Relaxed point defects in GeSe2 (I-42d)

Each is one defect in a periodic cell, named by the atoms that it adds and removes. Nearby atoms may have rearranged, and its site needn't be the most stable one. Unless it was free, the lattice is the bulk crystal's, which may come from another functional.

One interstitial C atom (CGe16Se32, charge -1, atomic moments summing to 0.6 μB), loosely relaxed in r2SCAN+rVV10:
49
Lattice="-11.5919 0 0 0 -11.5919 0 -5.7959 -5.7959 9.6313" pbc="T T T"
Ge -0.049 -5.84 0.036
Ge -0.079 -11.445 0.124
Ge -5.759 -5.804 0.085
Se -1.53 -1.507 1.117
Se -4.364 -10.154 1.211
C -10.796 -10.111 1.206
Se -8.994 -10.058 1.153
Se -7.259 -7.319 1.172
Se -10.206 -4.356 1.203
Se -4.271 -4.303 1.189
Se -7.224 -1.416 1.196
Se -1.52 -7.199 1.278
Ge -11.685 -8.823 2.324
Ge -5.808 -8.716 2.443
Ge -11.654 -2.867 2.359
Ge -5.747 -2.865 2.355
Se -10.159 -13.026 3.523
Se -7.225 -4.305 3.524
Se -4.366 -13.025 3.648
Se -13.146 -10.171 3.634
Se -10.196 -7.398 3.551
Se -4.357 -7.263 3.617
Se -13.047 -4.297 3.646
Se -7.033 -10.139 3.896
Ge -8.702 -2.887 4.724
Ge -2.917 -14.461 4.84
Ge -8.709 -8.727 4.813
Ge -2.95 -8.726 4.861
Se -10.145 -4.362 5.873
Se -7.273 -13.058 5.975
Se -10.159 -10.171 6.015
Se -13.09 -7.253 6.004
Se -7.29 -7.24 6.008
Se -4.35 -4.338 6.021
Se -13.069 -13.021 6.051
Se -4.372 -10.128 6.161
Ge -8.722 -11.63 7.206
Ge -14.489 -5.772 7.23
Ge -8.716 -5.758 7.175
Ge -14.5 -11.593 7.3
Se -12.792 -15.965 8.123
Se -7.33 -15.906 8.416
Se -10.145 -13.039 8.444
Se -7.251 -10.207 8.397
Se -10.121 -7.226 8.402
Se -15.947 -13.058 8.488
Se -13.028 -10.179 8.493
Se -15.959 -7.07 8.541
Ge -11.576 -5.79 9.587

One interstitial C atom (CGe16Se32, charge +1, atomic moments summing to 0.7 μB), relaxed in r2SCAN+rVV10:
49
Lattice="-11.5919 0 0 0 -11.5919 0 -5.7959 -5.7959 9.6313" pbc="T T T"
Ge -11.626 -11.495 0.079
C -10.708 -10.142 1.22
Se -8.953 -10.1 1.191
Se -4.359 -10.132 1.209
Se -1.464 -7.293 1.162
Se -7.248 -7.241 1.245
Se -10.193 -4.348 1.198
Se -4.382 -4.339 1.19
Se -7.242 -1.444 1.151
Se -1.46 -1.414 1.221
Ge -11.644 -8.79 2.342
Ge -5.771 -8.679 2.442
Ge -11.629 -2.899 2.407
Ge -5.812 -2.889 2.415
Se -10.122 -7.359 3.483
Se -10.187 -13.046 3.614
Se -4.371 -13.034 3.61
Se -13.094 -10.172 3.609
Se -4.339 -7.227 3.626
Se -13.069 -4.344 3.61
Se -7.274 -4.329 3.594
Se -7.173 -10.157 3.731
Ge -14.487 -8.686 4.823
Ge -8.733 -8.709 4.848
Ge -8.728 -2.896 4.803
Ge -2.931 -2.9 4.802
Se -13.088 -13.037 6.006
Se -7.295 -13.046 6.02
Se -10.183 -10.158 6.018
Se -7.258 -7.256 5.999
Se -13.048 -7.238 6.025
Se -10.138 -4.4 5.99
Se -4.376 -4.34 6.02
Se -4.345 -10.101 6.053
Ge -14.515 -11.592 7.23
Ge -8.732 -11.597 7.231
Ge -14.506 -5.774 7.194
Ge -8.679 -5.804 7.223
Se -12.932 -15.916 8.28
Se -7.272 -15.909 8.423
Se -10.164 -13.051 8.432
Se -15.978 -13.031 8.419
Se -13.061 -10.154 8.434
Se -7.281 -10.152 8.427
Se -10.117 -7.252 8.439
Se -15.892 -7.123 8.564
Ge -11.605 -11.594 9.618
Ge -5.833 -11.592 9.625
Ge -11.559 -5.793 9.605

One interstitial P atom (Ge16PSe32, charge -3), loosely relaxed in r2SCAN+rVV10:
49
Lattice="-11.5919 0 0 0 -11.5919 0 -5.7959 -5.7959 9.6313" pbc="T T T"
Ge -5.768 -11.529 0.03
Ge -11.808 -5.88 0.505
P -10.68 -3.605 0.678
Se -1.856 -7.799 1.011
Se -4.289 -4.323 1.072
Se -10.354 -10.227 1.155
Se -4.266 -10.046 1.164
Se -7.199 -7.201 1.239
Se -7.167 -1.526 1.178
Se -1.801 -1.163 1.194
Se -8.972 -4.176 1.992
Ge -11.887 -2.575 2.337
Ge -11.892 -8.852 2.35
Ge -5.751 -8.666 2.4
Ge -5.666 -2.903 2.418
Se -10.306 -7.356 3.39
Se -4.234 -12.93 3.464
Se -7.278 -10.162 3.455
Se -13.099 -4.252 3.478
Se -10.513 -12.9 3.762
Se -13.096 -10.248 3.843
Se -4.388 -7.286 3.751
Se -6.694 -4.281 4.013
Ge -8.876 -3.038 4.288
Ge -8.833 -8.766 4.623
Ge -14.464 -14.383 4.79
Ge -14.496 -8.702 4.962
Se -7.506 -13.135 5.763
Se -7.382 -7.301 5.79
Se -10.196 -4.377 5.806
Se -10.201 -10.13 5.984
Se -13.088 -7.159 6.018
Se -13.103 -12.959 6.091
Se -4.419 -10.113 6.14
Se -4.23 -4.115 6.08
Ge -8.774 -5.814 7.003
Ge -8.723 -11.63 7.117
Ge -14.655 -11.646 7.364
Ge -14.59 -5.74 7.395
Se -7.078 -16.097 8.033
Se -10.242 -13.03 8.32
Se -12.902 -15.888 8.412
Se -7.253 -10.345 8.404
Se -13.058 -10.158 8.356
Se -10.154 -7.17 8.361
Se -15.998 -12.98 8.693
Se -15.887 -7.531 8.871
Ge -11.598 -11.562 9.595
Ge -5.917 -5.926 9.561

One interstitial P atom (Ge16PSe32, charge -1), relaxed in r2SCAN+rVV10:
49
Lattice="-11.5919 0 0 0 -11.5919 0 -5.7959 -5.7959 9.6313" pbc="T T T"
Ge -0.13 -11.588 0.041
Ge -5.728 -5.809 0.139
P -10.508 -9.712 0.745
Se -4.317 -10.166 1.125
Se -1.63 -7.083 1.066
Se -10.255 -4.361 1.169
Se -7.203 -1.494 1.226
Se -1.577 -1.54 1.163
Se -7.165 -7.331 1.293
Se -4.265 -4.322 1.277
Se -8.856 -10.201 2.13
Ge -11.794 -8.531 2.277
Ge -11.704 -2.934 2.382
Ge -5.765 -2.904 2.447
Ge -5.66 -8.744 2.49
Se -10.209 -13.085 3.518
Se -13.079 -10.099 3.518
Se -10.406 -7.215 3.645
Se -4.181 -7.214 3.556
Se -7.264 -4.353 3.587
Se -4.367 -13.048 3.703
Se -13.1 -4.351 3.666
Se -6.643 -10.081 4.145
Ge -8.869 -8.929 4.388
Ge -14.422 -8.672 4.835
Ge -8.767 -2.923 4.753
Ge -14.498 -14.48 4.896
Se -7.512 -7.338 5.773
Se -10.235 -10.214 5.899
Se -7.335 -13.076 5.973
Se -10.227 -4.308 5.986
Se -12.991 -13.052 6.051
Se -4.192 -10.097 6.149
Se -13.034 -7.219 6.082
Se -4.368 -4.344 6.059
Ge -8.774 -11.576 7.126
Ge -8.782 -5.862 7.076
Ge -14.35 -11.552 7.293
Ge -14.559 -5.836 7.265
Se -7.258 -10.12 8.24
Se -7.332 -16.034 8.3
Se -13.061 -15.987 8.404
Se -15.891 -12.974 8.407
Se -10.159 -12.999 8.423
Se -10.196 -7.258 8.381
Se -16.017 -7.234 8.492
Se -12.945 -10.153 8.555
Ge -5.868 -11.558 9.519
Ge -11.599 -5.815 9.626

One interstitial P atom (Ge16PSe32, charge +1), loosely relaxed in r2SCAN+rVV10:
49
Lattice="-11.5919 0 0 0 -11.5919 0 -5.7959 -5.7959 9.6313" pbc="T T T"
Ge -5.818 -0.024 0.013
Ge -0.131 -11.473 0.131
Se -7.286 -7.329 1.121
Se -4.451 -4.417 1.134
Se -10.162 -10.053 1.223
Se -4.405 -10.145 1.215
Se -1.38 -7.188 1.166
Se -9.782 -4.79 1.158
Se -7.274 -1.471 1.204
P -1.663 -3.113 1.374
Se -1.736 -12.447 1.675
Ge -11.122 -3.247 2.214
Ge -5.829 -8.684 2.4
Ge -5.856 -2.959 2.364
Ge -11.56 -8.599 2.456
Se -10.125 -13.159 3.485
Se -13.142 -4.321 3.505
Se -4.395 -13.153 3.619
Se -7.27 -10.112 3.615
Se -4.393 -7.197 3.568
Se -7.245 -4.415 3.605
Se -13.006 -10.003 3.69
Se -10.146 -7.203 3.732
Ge -2.955 -8.607 4.813
Ge -8.675 -2.953 4.804
Ge -8.688 -8.685 4.856
Ge -2.98 -2.966 4.897
Se -13.033 -13.1 5.925
Se -4.34 -10.164 5.928
Se -7.246 -13.071 5.955
Se -10.117 -10.174 6.032
Se -10.149 -4.346 6.023
Se -13.163 -7.192 6.112
Se -7.266 -7.228 6.065
Se -4.433 -4.426 6.07
Ge -14.468 -11.622 7.097
Ge -8.674 -11.633 7.191
Ge -8.719 -5.781 7.265
Ge -14.614 -5.828 7.369
Se -15.872 -13.156 8.239
Se -7.016 -10.232 8.198
Se -13.001 -10.209 8.29
Se -7.279 -15.872 8.405
Se -10.073 -13.073 8.442
Se -10.152 -7.251 8.441
Se -13.105 -15.974 8.483
Se -16.114 -7.234 8.624
Ge -17.253 -11.727 9.495
Ge -11.651 -11.685 9.549

One interstitial P atom (Ge16PSe32, charge +3), loosely relaxed in r2SCAN+rVV10:
49
Lattice="-11.5919 0 0 0 -11.5919 0 -5.7959 -5.7959 9.6313" pbc="T T T"
Ge -11.491 -5.726 0.061
Ge -5.88 -0.058 0.085
P -2.908 -2.878 0.913
Se -7.431 -7.363 1.138
Se -9.944 -4.279 1.131
Se -7.437 -1.493 1.148
Se -4.445 -10.156 1.196
Se -9.967 -10.052 1.2
Se -1.334 -7.209 1.197
Se -4.737 -4.632 1.349
Se -1.082 -1.163 1.385
Ge -11.492 -8.653 2.413
Ge -5.907 -8.714 2.393
Ge -11.339 -2.897 2.416
Ge -6.057 -2.914 2.411
Se -4.179 -13.144 3.101
Se -13.156 -4.295 3.152
Se -13.006 -10.104 3.52
Se -4.417 -7.265 3.534
Se -7.289 -10.151 3.661
Se -10.096 -7.208 3.658
Se -10.105 -13.078 3.821
Se -7.237 -4.324 3.839
Ge -2.854 -2.909 4.643
Ge -2.93 -8.703 4.688
Ge -8.694 -8.678 4.864
Ge -8.692 -14.5 5.063
Se -4.385 -10.218 5.812
Se -13.044 -13.049 5.85
Se -13.055 -7.244 5.856
Se -4.297 -4.302 5.867
Se -10.204 -10.065 6.074
Se -7.176 -7.313 6.089
Se -7.275 -12.956 6.189
Se -10.101 -4.439 6.228
Ge -14.551 -11.629 7.04
Ge -14.439 -5.782 7.057
Ge -8.81 -11.503 7.306
Ge -8.547 -5.86 7.327
Se -12.94 -16.035 8.316
Se -16.033 -12.974 8.321
Se -13.085 -10.218 8.252
Se -15.921 -7.169 8.276
Se -7.233 -15.871 8.482
Se -10.118 -13.077 8.471
Se -7.333 -9.997 8.616
Se -10.029 -7.386 8.658
Ge -17.155 -17.181 9.496
Ge -11.838 -11.796 9.457

One interstitial P atom (Ge16PSe32, charge -2, atomic moments summing to 0.7 μB), relaxed in r2SCAN+rVV10:
49
Lattice="-11.5919 0 0 0 -11.5919 0 -5.7959 -5.7959 9.6313" pbc="T T T"
Ge -0.144 -11.574 0.054
Ge -5.728 -5.835 0.177
P -10.508 -9.714 0.739
Se -4.294 -10.128 1.049
Se -1.656 -7.097 1.01
Se -10.275 -4.346 1.132
Se -1.597 -1.559 1.153
Se -7.18 -1.483 1.229
Se -7.15 -7.362 1.337
Se -4.261 -4.321 1.292
Se -8.851 -10.224 2.073
Ge -11.801 -8.524 2.262
Ge -11.712 -2.938 2.377
Ge -5.642 -8.811 2.52
Ge -5.753 -2.896 2.459
Se -10.204 -13.077 3.492
Se -13.091 -10.112 3.497
Se -4.171 -7.231 3.55
Se -10.532 -7.139 3.621
Se -7.255 -4.353 3.589
Se -4.37 -13.038 3.733
Se -13.088 -4.369 3.679
Se -6.552 -10.212 4.101
Ge -8.834 -8.84 4.357
Ge -8.772 -2.919 4.743
Ge -14.419 -8.689 4.829
Ge -14.496 -14.492 4.895
Se -7.423 -7.258 5.845
Se -10.254 -10.17 5.909
Se -7.378 -13.065 5.992
Se -10.211 -4.328 5.968
Se -12.996 -13.066 6.066
Se -4.184 -10.128 6.146
Se -13.048 -7.245 6.112
Se -4.362 -4.369 6.053
Ge -8.835 -11.543 7.12
Ge -8.733 -5.84 7.098
Ge -14.335 -11.547 7.32
Ge -14.564 -5.851 7.287
Se -7.26 -10.117 8.201
Se -13.057 -15.983 8.386
Se -7.355 -15.982 8.367
Se -15.89 -12.977 8.41
Se -10.173 -13.012 8.439
Se -10.189 -7.251 8.359
Se -16.033 -7.236 8.51
Se -12.955 -10.159 8.615
Ge -5.893 -11.56 9.497
Ge -11.583 -5.806 9.61

One interstitial P atom (Ge16PSe32, atomic moments summing to 0.7 μB), loosely relaxed in r2SCAN+rVV10:
49
Lattice="-11.5919 0 0 0 -11.5919 0 -5.7959 -5.7959 9.6313" pbc="T T T"
Ge -0.309 -11.541 0.265
Se -7.261 -7.317 1.141
Se -4.401 -4.388 1.123
Se -7.206 -1.438 1.143
Se -10.259 -10.085 1.195
Se -4.35 -10.124 1.202
Se -1.426 -7.213 1.206
Se -9.828 -4.909 1.241
P -1.549 -3.159 1.605
Ge -10.829 -2.838 1.568
Se -1.897 -12.5 1.788
Ge -5.834 -2.944 2.344
Ge -5.795 -8.688 2.395
Ge -11.591 -8.62 2.475
Se -10.065 -13.106 3.406
Se -7.251 -4.423 3.525
Se -7.228 -10.153 3.585
Se -4.373 -7.201 3.571
Se -4.488 -13.108 3.672
Se -13.022 -10.027 3.722
Se -10.104 -7.257 3.713
Se -13.025 -4.189 3.655
Ge -8.703 -2.957 4.696
Ge -8.663 -8.757 4.838
Ge -2.913 -8.58 4.843
Ge -3.041 -2.964 4.877
Se -13.128 -13.046 5.929
Se -7.271 -13.146 5.953
Se -10.108 -10.22 6.019
Se -4.348 -10.051 6.026
Se -7.256 -7.251 6.018
Se -13.06 -7.142 6.013
Se -10.14 -4.361 5.95
Se -4.418 -4.414 6.097
Ge -8.679 -11.698 7.182
Ge -14.51 -11.589 7.159
Ge -8.713 -5.79 7.197
Ge -14.562 -5.873 7.373
Se -15.921 -13.153 8.247
Se -7.106 -10.267 8.24
Se -13.001 -10.179 8.314
Se -13.041 -15.931 8.425
Se -7.244 -15.938 8.37
Se -10.137 -13.088 8.422
Se -10.133 -7.239 8.399
Se -16.312 -7.479 9.054
Ge -17.306 -11.734 9.528
Ge -11.563 -17.356 9.589
Ge -11.639 -11.647 9.567

One interstitial P atom (Ge16PSe32, charge +2, atomic moments summing to 0.6 μB), loosely relaxed in r2SCAN+rVV10:
49
Lattice="-11.5919 0 0 0 -11.5919 0 -5.7959 -5.7959 9.6313" pbc="T T T"
Ge -11.544 -5.716 0.112
P -2.893 -3.021 0.9
Se -4.422 -10.177 1.148
Se -7.398 -7.394 1.132
Se -7.319 -1.501 1.082
Se -10.047 -10.029 1.163
Se -1.408 -7.194 1.237
Se -10.009 -4.267 1.18
Se -4.657 -4.741 1.423
Se -1.141 -1.22 1.407
Ge -5.888 -8.768 2.371
Ge -11.553 -8.665 2.413
Ge -5.952 -2.913 2.365
Ge -11.36 -2.868 2.518
Se -4.021 -13.246 3.052
Se -13.037 -10.136 3.541
Se -7.298 -10.188 3.632
Se -4.428 -7.32 3.551
Se -10.127 -7.223 3.634
Se -12.819 -4.368 3.64
Se -10.02 -12.946 3.72
Se -7.205 -4.25 3.809
Ge -2.949 -8.738 4.733
Ge -14.387 -2.968 4.728
Ge -8.685 -8.675 4.818
Ge -8.658 -14.379 4.991
Se -13.077 -13.024 5.947
Se -4.411 -10.212 5.885
Se -13.082 -7.279 5.904
Se -4.337 -4.334 5.872
Se -7.214 -7.246 6.012
Se -10.173 -10.062 6.054
Se -10.107 -4.326 6.073
Se -7.213 -12.925 6.196
Ge -14.565 -11.601 7.127
Ge -14.483 -5.796 7.082
Ge -8.643 -5.792 7.21
Ge -8.78 -11.5 7.29
Se -13.079 -15.961 8.335
Se -13.061 -10.196 8.316
Se -15.95 -7.213 8.292
Se -10.226 -7.228 8.3
Se -10.121 -13.076 8.415
Se -16.035 -12.959 8.404
Se -7.26 -15.915 8.462
Se -7.346 -10.006 8.621
Ge -17.219 -17.248 9.513
Ge -11.797 -11.798 9.481
Ge -11.657 -5.8 9.562
